Relaxed point defects in YAsO4 (I41/a)

Each is one defect in a periodic cell, named by the atoms that it adds and removes. Nearby atoms may have rearranged, and its site needn't be the most stable one. Unless it was free, the lattice is the bulk crystal's, which may come from another functional.

One O vacancy (As16O63Y16), relaxed in HSE06:
95
Lattice="-9.979 0 0 -9.979 -9.979 0 4.9895 4.9895 11.2101" pbc="T T T"
O -16.204 -9.484 0.528
O -13.726 -8.002 0.536
O -8.741 -7.966 0.497
O -6.225 -4.483 0.529
O -8.698 -3.015 0.523
O -3.718 -3.018 0.532
O -11.237 -9.428 0.553
O -11.213 -4.439 0.556
As -14.969 -8.734 1.412
Y -12.416 -6.272 1.414
Y -7.519 -6.266 1.386
As -4.957 -3.777 1.398
As -9.955 -3.714 1.417
Y -7.386 -1.324 1.359
Y -2.468 -1.205 1.393
As -9.892 -8.823 1.546
O -15.714 -7.499 2.294
O -10.686 -7.418 2.267
O -14.215 -5.011 2.296
O -9.227 -4.948 2.308
O -5.69 -2.521 2.282
O -10.626 -2.399 2.273
O -4.27 -0.005 2.306
O -13.195 -7.507 3.336
O -8.221 -7.49 3.331
O -11.731 -4.97 3.33
O -6.749 -5.006 3.333
O -8.198 -2.486 3.337
O -3.202 -2.485 3.349
O -6.871 -0.027 3.26
O -1.701 -0.016 3.348
Y -14.971 -6.26 4.198
Y -9.996 -6.251 4.188
As -12.489 -3.756 4.223
As -7.482 -3.759 4.208
Y -4.994 -1.262 4.208
As -7.506 1.233 4.201
As -2.474 1.229 4.212
Y -10.01 -1.343 4.306
O -8.78 0.49 5.035
O -13.733 -4.494 5.093
O -8.736 -4.476 5.091
O -11.239 -3.045 5.125
O -6.232 -3.028 5.089
O -3.724 0.485 5.081
O -6.229 1.92 5.066
O -1.246 1.967 5.109
O -13.722 -6.988 6.14
O -8.719 -6.999 6.127
O -11.225 -5.528 6.142
O -6.232 -5.538 6.128
O -3.747 -1.997 6.138
O -6.252 -0.533 6.111
O -1.247 -0.547 6.146
O -8.74 -2.001 6.155
As -12.475 -6.254 7.023
As -7.479 -6.262 7.014
Y -4.99 -3.766 7.018
As -7.48 -1.267 7.02
As -2.5 -1.274 7.028
Y -4.984 1.229 7.016
Y -0.003 1.235 7.016
Y -9.974 -3.782 7.053
O -13.202 -5.005 7.903
O -8.2 -5.016 7.903
O -11.745 -2.516 7.908
O -6.745 -2.514 7.889
O -8.208 -0.007 7.881
O -3.22 -0.01 7.89
O -6.742 2.472 7.892
O -1.759 2.477 7.9
O -10.712 -5.003 8.946
O -9.231 -2.512 8.949
O -4.261 -2.49 8.924
O -5.71 0.004 8.921
O -0.722 -0.019 8.93
O -4.243 2.489 8.948
O 0.742 2.483 8.935
O -5.69 -4.996 8.951
As -9.966 -1.262 9.821
As -4.987 -1.247 9.813
Y -7.471 1.235 9.824
Y -2.48 1.224 9.806
As -4.97 3.734 9.835
As 0.019 3.736 9.812
Y -7.438 -3.753 9.861
Y -12.506 -3.729 9.858
O -11.221 -1.985 10.698
O -6.268 -1.933 10.665
O -8.731 -0.513 10.699
O -3.744 -0.497 10.683
O -6.228 3.007 10.7
O -1.222 2.991 10.697
O -3.726 4.446 10.745
O 1.257 4.466 10.701
